Relaxed structures from a DFT study of Ni on Si's site at the Lomer edge dislocation in Si (Fd-3m)

They can include metastable forms and reference structures, such as a clean host or a free molecule. Learned potentials proposed many of the starting structures, and made any amorphous part.

The defect in the dipole's cell (NiSi559, charge +2), relaxed in r2SCAN:
560
Lattice="19.118 -19.3038 -1.9265 19.1181 19.3038 1.9234 0 0 15.3992" pbc="T T T"
Si 19.195 -17.249 0.001
Si 21.211 -15.866 -0.001
Si 17.385 -15.84 -0.001
Si 15.899 -11.673 0.001
Si 19.629 -11.739 -0.004
Si 23.469 -11.731 -0.003
Si 12.107 -11.573 -0.016
Si 25.448 -10.365 -0.003
Si 10.194 -10.287 -0.001
Si 14.039 -10.308 -0.014
Si 17.788 -10.313 -0.003
Si 21.552 -10.343 -0.005
Si 8.267 -6.472 -0.002
Si 12.111 -6.471 -0.004
Si 15.825 -6.31 -0.008
Si 19.535 -6.187 -0.006
Si 23.402 -6.158 -0.005
Si 27.353 -6.027 -0.004
Si 31.272 -6.028 -0.003
Si 10.19 -5.239 -0.001
Si 6.481 -5.024 0.001
Si 13.9 -5.022 -0.004
Si 17.582 -4.812 -0.007
Si 21.401 -4.798 -0.006
Si 25.294 -4.729 -0.006
Si 33.33 -4.73 -0.003
Si 29.313 -4.561 -0.004
Si 8.996 -1.244 0
Si 11.38 -1.244 -0.001
Si 5.404 -0.764 0.002
Si 14.972 -0.763 -0.004
Si 1.531 -0.706 0.001
Si 18.851 -0.705 -0.006
Si 22.734 -0.656 -0.008
Si 35.89 -0.656 -0.005
Si 26.68 -0.505 -0.016
Si 31.947 -0.502 -0.014
Si 18.846 -18.592 1.926
Si 17.583 -14.484 1.924
Si 21.397 -14.495 1.923
Si 19.534 -13.104 1.923
Si 23.396 -13.133 1.923
Si 15.832 -12.986 1.924
Si 10.191 -9.005 1.924
Si 14.045 -9.014 1.913
Si 17.79 -8.978 1.921
Si 21.555 -8.951 1.92
Si 25.451 -8.93 1.921
Si 29.311 -8.923 1.922
Si 8.257 -7.745 1.925
Si 12.128 -7.744 1.922
Si 15.896 -7.625 1.915
Si 19.634 -7.554 1.92
Si 23.473 -7.563 1.919
Si 27.376 -7.477 1.921
Si 10.188 -3.994 1.924
Si 6.576 -3.722 1.925
Si 13.8 -3.721 1.921
Si 17.385 -3.456 1.918
Si 21.221 -3.426 1.917
Si 25.173 -3.325 1.913
Si 33.452 -3.325 1.916
Si 29.314 -3.097 1.92
Si 8.498 -2.479 1.925
Si 11.878 -2.478 1.923
Si 4.978 -2.097 1.927
Si 15.401 -2.094 1.92
Si 19.202 -2.048 1.919
Si 23.066 -2.009 1.917
Si 35.559 -2.01 1.92
Si 27.071 -1.871 1.912
Si 31.556 -1.869 1.914
Si 7.936 1.896 1.925
Si 12.443 1.895 1.923
Si 3.935 2.021 1.926
Si 16.446 2.02 1.922
Si 20.307 2.053 1.921
Si 24.107 2.1 1.925
Si 34.518 2.102 1.926
Si 27.615 2.472 1.944
Si 31.01 2.474 1.939
Si 10.189 3.113 1.924
Si 6.04 3.344 1.925
Si 14.34 3.342 1.924
Si 18.292 3.435 1.924
Si 22.123 3.46 1.925
Si 25.702 3.727 1.928
Si 32.924 3.729 1.927
Si 8.256 7.486 1.924
Si 12.128 7.485 1.924
Si 16.033 7.57 1.924
Si 19.875 7.561 1.923
Si 23.605 7.628 1.926
Si 27.394 7.736 1.91
Si 10.192 8.93 1.924
Si 14.054 8.937 1.924
Si 17.951 8.957 1.925
Si 21.716 8.988 1.926
Si 25.463 8.999 1.916
Si 23.674 12.991 1.921
Si 16.103 13.143 1.925
Si 19.967 13.113 1.926
Si 18.103 14.503 1.926
Si 21.92 14.488 1.925
Si 29.311 3.971 2.053
Si 21.215 -15.865 3.849
Si 17.391 -15.84 3.848
Si 15.904 -11.674 3.848
Si 19.635 -11.736 3.848
Si 23.472 -11.73 3.848
Si 12.136 -11.538 3.849
Si 25.45 -10.364 3.847
Si 10.195 -10.286 3.85
Si 14.062 -10.283 3.847
Si 17.792 -10.312 3.847
Si 21.556 -10.339 3.847
Si 12.112 -6.47 3.848
Si 15.821 -6.315 3.845
Si 19.535 -6.187 3.844
Si 23.402 -6.158 3.842
Si 27.353 -6.029 3.845
Si 31.272 -6.03 3.846
Si 10.19 -5.239 3.849
Si 13.901 -5.02 3.846
Si 17.58 -4.815 3.843
Si 21.401 -4.797 3.843
Si 25.295 -4.729 3.84
Si 33.33 -4.73 3.842
Si 29.313 -4.565 3.844
Si 11.379 -1.246 3.849
Si 14.968 -0.764 3.846
Si 18.843 -0.708 3.845
Si 22.723 -0.664 3.846
Si 35.902 -0.664 3.849
Si 12.836 0.545 3.848
Si 16.782 0.668 3.847
Si 20.661 0.711 3.847
Si 24.535 0.767 3.849
Si 34.095 0.769 3.85
Si 10.191 4.574 3.849
Si 6.169 4.742 3.85
Si 14.213 4.741 3.849
Si 18.105 4.806 3.848
Si 21.921 4.816 3.849
Si 25.601 5.028 3.85
Si 8.23 6.039 3.849
Si 12.152 6.038 3.849
Si 16.105 6.168 3.849
Si 31.243 6.483 3.85
Si 17.949 10.349 3.849
Si 21.712 10.323 3.85
Si 25.453 10.292 3.839
Si 14.053 10.373 3.849
Si 16.031 11.739 3.849
Si 23.605 11.679 3.846
Si 12.128 11.826 3.848
Si 18.282 15.875 3.849
Si 19.2 -17.249 3.85
Si 8.266 -6.47 3.85
Si 6.48 -5.022 3.852
Si 8.997 -1.246 3.85
Si 5.409 -0.766 3.852
Si 1.539 -0.709 3.853
Si 26.662 -0.551 3.851
Si 31.966 -0.549 3.853
Si 7.542 0.546 3.851
Si 3.6 0.669 3.852
Si 28.121 1.231 3.858
Si 30.508 1.233 3.855
Si 33.024 5.03 3.85
Si 29.313 5.273 3.907
Si 19.971 6.196 3.851
Si 23.676 6.315 3.851
Si 27.384 6.484 3.85
Si 19.869 11.746 3.851
Si 22.112 15.844 3.851
Si 20.3 17.254 3.85
Si 18.847 -18.592 5.774
Si 17.585 -14.484 5.773
Si 21.397 -14.495 5.774
Si 19.535 -13.104 5.772
Si 23.397 -13.132 5.773
Si 15.833 -12.987 5.771
Si 10.191 -9.005 5.774
Si 14.048 -9.01 5.781
Si 17.791 -8.977 5.772
Si 21.557 -8.948 5.772
Si 25.451 -8.928 5.772
Si 29.311 -8.922 5.773
Si 8.257 -7.744 5.777
Si 12.129 -7.744 5.774
Si 15.898 -7.622 5.775
Si 19.635 -7.552 5.771
Si 23.475 -7.558 5.772
Si 27.377 -7.476 5.772
Si 10.188 -3.994 5.775
Si 6.577 -3.723 5.777
Si 13.8 -3.722 5.773
Si 17.382 -3.459 5.769
Si 21.216 -3.431 5.77
Si 25.163 -3.342 5.771
Si 33.463 -3.344 5.774
Si 29.314 -3.112 5.773
Si 8.499 -2.479 5.776
Si 11.879 -2.478 5.774
Si 4.98 -2.097 5.778
Si 15.4 -2.094 5.771
Si 19.2 -2.05 5.77
Si 23.061 -2.016 5.771
Si 35.564 -2.017 5.774
Si 27.06 -1.902 5.772
Si 31.568 -1.902 5.773
Si 7.937 1.896 5.775
Si 12.442 1.895 5.773
Si 3.938 2.022 5.777
Si 16.444 2.02 5.772
Si 20.305 2.052 5.771
Si 24.105 2.099 5.772
Si 34.524 2.102 5.773
Si 27.62 2.475 5.773
Si 31.01 2.477 5.772
Si 10.189 3.113 5.774
Si 6.042 3.345 5.775
Si 14.339 3.343 5.774
Si 18.29 3.436 5.774
Si 22.121 3.461 5.774
Si 25.704 3.726 5.773
Si 32.927 3.726 5.772
Si 29.315 3.981 5.771
Si 8.257 7.487 5.774
Si 12.128 7.486 5.774
Si 16.031 7.571 5.775
Si 19.869 7.564 5.775
Si 23.6 7.629 5.773
Si 27.368 7.767 5.771
Si 10.192 8.931 5.774
Si 14.052 8.938 5.775
Si 17.947 8.961 5.776
Si 21.712 8.989 5.776
Si 25.445 9.022 5.774
Si 23.676 12.987 5.775
Si 16.104 13.143 5.772
Si 19.967 13.114 5.775
Si 18.103 14.505 5.774
Si 21.922 14.486 5.776
Si 29.314 5.273 7.635
Si 19.197 -17.249 7.7
Si 21.213 -15.866 7.699
Si 17.388 -15.84 7.697
Si 15.9 -11.673 7.695
Si 19.63 -11.738 7.698
Si 23.469 -11.73 7.698
Si 12.112 -11.566 7.709
Si 25.449 -10.364 7.698
Si 10.196 -10.287 7.699
Si 14.045 -10.303 7.705
Si 17.789 -10.312 7.695
Si 21.553 -10.341 7.697
Si 8.267 -6.472 7.703
Si 12.112 -6.471 7.701
Si 15.826 -6.31 7.701
Si 19.536 -6.187 7.697
Si 23.402 -6.157 7.7
Si 27.353 -6.029 7.699
Si 31.272 -6.03 7.7
Si 10.191 -5.239 7.701
Si 6.481 -5.024 7.703
Si 13.901 -5.022 7.698
Si 17.582 -4.811 7.697
Si 21.402 -4.797 7.698
Si 25.295 -4.729 7.703
Si 33.33 -4.73 7.705
Si 29.313 -4.565 7.702
Si 8.997 -1.245 7.7
Si 11.379 -1.245 7.699
Si 5.409 -0.765 7.702
Si 14.969 -0.764 7.696
Si 1.539 -0.709 7.703
Si 18.844 -0.708 7.695
Si 22.724 -0.664 7.695
Si 35.903 -0.664 7.699
Si 26.664 -0.55 7.692
Si 31.967 -0.55 7.694
Si 7.542 0.546 7.701
Si 12.837 0.546 7.698
Si 3.6 0.669 7.702
Si 16.784 0.669 7.697
Si 20.663 0.711 7.696
Si 24.536 0.768 7.696
Si 34.096 0.769 7.696
Si 28.122 1.233 7.691
Si 30.509 1.233 7.688
Si 10.191 4.575 7.699
Si 6.169 4.743 7.7
Si 14.214 4.741 7.699
Si 18.106 4.805 7.699
Si 21.923 4.816 7.698
Si 25.603 5.029 7.694
Si 33.026 5.029 7.694
Si 8.23 6.039 7.699
Si 12.152 6.038 7.699
Si 16.106 6.168 7.7
Si 19.972 6.196 7.7
Si 23.677 6.316 7.698
Si 27.386 6.485 7.694
Si 31.245 6.482 7.694
Si 21.712 10.324 7.7
Si 25.454 10.291 7.708
Si 14.053 10.374 7.7
Si 17.947 10.353 7.701
Si 16.029 11.743 7.701
Si 19.868 11.748 7.701
Si 23.606 11.678 7.706
Si 12.128 11.828 7.7
Si 22.115 15.842 7.702
Si 18.287 15.871 7.702
Si 20.304 17.251 7.701
Si 29.317 3.973 9.491
Si 18.835 -18.589 9.625
Si 17.574 -14.485 9.624
Si 21.391 -14.496 9.624
Si 19.528 -13.106 9.623
Si 23.393 -13.134 9.623
Si 15.832 -12.982 9.619
Si 10.192 -9.013 9.628
Si 14.046 -9.018 9.63
Si 17.788 -8.979 9.622
Si 21.555 -8.95 9.622
Si 25.451 -8.929 9.623
Si 29.311 -8.923 9.623
Si 8.259 -7.749 9.628
Si 12.127 -7.748 9.625
Si 15.894 -7.627 9.624
Si 19.632 -7.555 9.621
Si 23.473 -7.563 9.623
Si 27.377 -7.477 9.624
Si 10.188 -3.992 9.625
Si 6.576 -3.721 9.627
Si 13.801 -3.72 9.623
Si 17.387 -3.454 9.621
Si 21.222 -3.425 9.622
Si 25.175 -3.324 9.629
Si 33.453 -3.326 9.632
Si 29.314 -3.097 9.625
Si 8.498 -2.478 9.626
Si 11.879 -2.477 9.624
Si 4.978 -2.096 9.628
Si 15.402 -2.093 9.621
Si 19.204 -2.046 9.622
Si 23.067 -2.009 9.625
Si 35.559 -2.01 9.627
Si 27.072 -1.87 9.632
Si 31.556 -1.87 9.633
Si 7.936 1.896 9.625
Si 12.444 1.896 9.624
Si 3.936 2.022 9.627
Si 16.447 2.02 9.623
Si 20.31 2.052 9.621
Si 24.111 2.1 9.619
Si 34.521 2.102 9.619
Si 27.619 2.474 9.607
Si 31.013 2.475 9.602
Si 10.189 3.113 9.624
Si 6.041 3.345 9.625
Si 14.341 3.343 9.624
Si 18.294 3.435 9.624
Si 22.126 3.46 9.623
Si 25.706 3.73 9.619
Si 32.928 3.728 9.617
Si 8.256 7.487 9.624
Si 12.129 7.486 9.624
Si 16.034 7.571 9.625
Si 19.874 7.562 9.626
Si 23.605 7.629 9.621
Si 27.397 7.732 9.636
Si 10.192 8.931 9.624
Si 14.054 8.938 9.625
Si 17.95 8.959 9.626
Si 21.716 8.989 9.625
Si 25.467 8.996 9.634
Si 23.674 12.991 9.63
Si 16.104 13.144 9.63
Si 19.967 13.113 9.628
Si 18.103 14.504 9.629
Si 21.92 14.489 9.629
Si 29.329 5.087 11.44
Si 21.184 -15.865 11.548
Si 17.318 -15.833 11.547
Si 15.896 -11.676 11.548
Si 19.628 -11.738 11.547
Si 23.469 -11.73 11.547
Si 12.104 -11.595 11.549
Si 25.448 -10.365 11.547
Si 14.031 -10.318 11.547
Si 17.785 -10.315 11.546
Si 21.552 -10.342 11.546
Si 12.112 -6.471 11.548
Si 15.826 -6.31 11.546
Si 19.535 -6.187 11.545
Si 23.402 -6.158 11.546
Si 27.354 -6.027 11.548
Si 31.272 -6.028 11.549
Si 10.191 -5.239 11.55
Si 13.901 -5.022 11.547
Si 17.582 -4.812 11.545
Si 21.401 -4.798 11.545
Si 25.295 -4.729 11.548
Si 29.313 -4.561 11.549
Si 11.38 -1.244 11.549
Si 14.973 -0.762 11.547
Si 18.852 -0.704 11.547
Si 22.736 -0.655 11.549
Si 12.84 0.546 11.548
Si 16.79 0.669 11.547
Si 20.674 0.713 11.547
Si 24.553 0.775 11.547
Si 34.08 0.776 11.546
Si 10.191 4.575 11.549
Si 6.166 4.743 11.55
Si 14.217 4.74 11.549
Si 18.113 4.805 11.549
Si 21.935 4.815 11.549
Si 25.61 5.039 11.537
Si 33.024 5.041 11.535
Si 8.229 6.038 11.55
Si 12.154 6.037 11.549
Si 23.683 6.319 11.546
Si 31.2 6.427 11.55
Si 19.146 -17.24 11.55
Si 8.267 -6.471 11.55
Si 6.481 -5.023 11.552
Si 33.33 -4.73 11.551
Si 8.997 -1.243 11.55
Si 5.405 -0.764 11.553
Si 1.531 -0.705 11.555
Si 35.892 -0.656 11.553
Si 26.684 -0.503 11.559
Si 31.949 -0.504 11.561
Si 7.539 0.547 11.55
Si 3.594 0.67 11.552
Si 28.135 1.306 11.566
Si 30.496 1.303 11.558
Si 16.11 6.167 11.55
Si 19.98 6.193 11.551
Si 27.448 6.416 11.555
Si 17.95 10.35 11.551
Si 21.714 10.322 11.551
Si 25.457 10.284 11.556
Si 14.054 10.373 11.55
Si 16.032 11.738 11.552
Si 19.871 11.745 11.552
Si 23.61 11.673 11.554
Si 12.128 11.826 11.551
Si 22.111 15.846 11.553
Si 18.282 15.875 11.554
Si 20.299 17.256 11.553
Si 18.834 -18.59 13.475
Si 17.57 -14.485 13.473
Si 21.389 -14.496 13.472
Si 19.525 -13.107 13.47
Si 23.392 -13.134 13.471
Si 15.826 -12.982 13.475
Si 10.191 -9.012 13.469
Si 14.046 -9.018 13.465
Si 17.789 -8.979 13.471
Si 21.555 -8.95 13.47
Si 25.451 -8.929 13.471
Si 29.311 -8.923 13.472
Si 8.259 -7.749 13.474
Si 12.127 -7.748 13.471
Si 15.894 -7.627 13.468
Si 19.633 -7.555 13.469
Si 23.473 -7.562 13.47
Si 27.377 -7.477 13.472
Si 10.188 -3.992 13.474
Si 6.576 -3.722 13.476
Si 13.8 -3.72 13.471
Si 17.386 -3.455 13.468
Si 21.22 -3.427 13.469
Si 25.173 -3.327 13.47
Si 33.454 -3.328 13.474
Si 29.314 -3.096 13.472
Si 8.498 -2.478 13.475
Si 11.879 -2.477 13.473
Si 4.978 -2.097 13.477
Si 15.402 -2.094 13.471
Si 19.204 -2.048 13.47
Si 23.066 -2.012 13.471
Si 35.56 -2.013 13.474
Si 27.067 -1.873 13.471
Si 31.56 -1.872 13.473
Si 7.93 1.897 13.475
Si 12.449 1.896 13.473
Si 3.916 2.024 13.476
Si 16.465 2.023 13.472
Si 20.357 2.062 13.471
Si 24.219 2.12 13.472
Si 34.408 2.122 13.472
Si 27.864 2.67 13.48
Si 30.766 2.669 13.466
Si 10.189 3.114 13.474
Si 6.03 3.345 13.475
Si 14.35 3.343 13.474
Si 18.319 3.436 13.473
Si 22.19 3.467 13.474
Si 25.823 3.777 13.474
Si 32.806 3.779 13.47
Ni 29.314 4.315 13.47
Si 8.256 7.486 13.474
Si 12.128 7.485 13.474
Si 16.034 7.57 13.474
Si 19.876 7.562 13.474
Si 23.609 7.625 13.473
Si 27.403 7.707 13.471
Si 10.192 8.93 13.474
Si 14.054 8.937 13.475
Si 17.952 8.957 13.475
Si 21.72 8.986 13.475
Si 25.477 8.983 13.474
Si 29.314 9.002 13.473
Si 23.674 12.991 13.475
Si 16.104 13.143 13.476
Si 19.967 13.113 13.476
Si 18.103 14.503 13.477
Si 21.92 14.488 13.477
Si 7.539 0.546 15.4
Si 12.839 0.546 15.398
Si 3.594 0.669 15.401
Si 16.788 0.669 15.397
Si 20.672 0.713 15.397
Si 24.55 0.774 15.399
Si 34.078 0.777 15.398
Si 28.133 1.302 15.387
Si 30.494 1.306 15.38
Si 10.19 4.574 15.399
Si 6.165 4.742 15.399
Si 14.216 4.74 15.398
Si 18.111 4.805 15.397
Si 21.932 4.815 15.397
Si 25.603 5.039 15.408
Si 33.017 5.04 15.408
Si 8.228 6.038 15.398
Si 12.153 6.037 15.398
Si 16.108 6.167 15.398
Si 19.978 6.192 15.398
Si 23.677 6.319 15.402
Si 27.43 6.424 15.393
Si 31.181 6.414 15.386
Si 17.949 10.35 15.4
Si 21.714 10.322 15.399
Si 25.456 10.284 15.39
Si 14.054 10.373 15.399
Si 16.031 11.739 15.4
Si 19.871 11.745 15.4
Si 23.61 11.674 15.397
Si 12.128 11.827 15.399
Si 22.111 15.845 15.401
Si 18.283 15.874 15.401
Si 20.299 17.254 15.401
Si 29.299 5.083 15.502
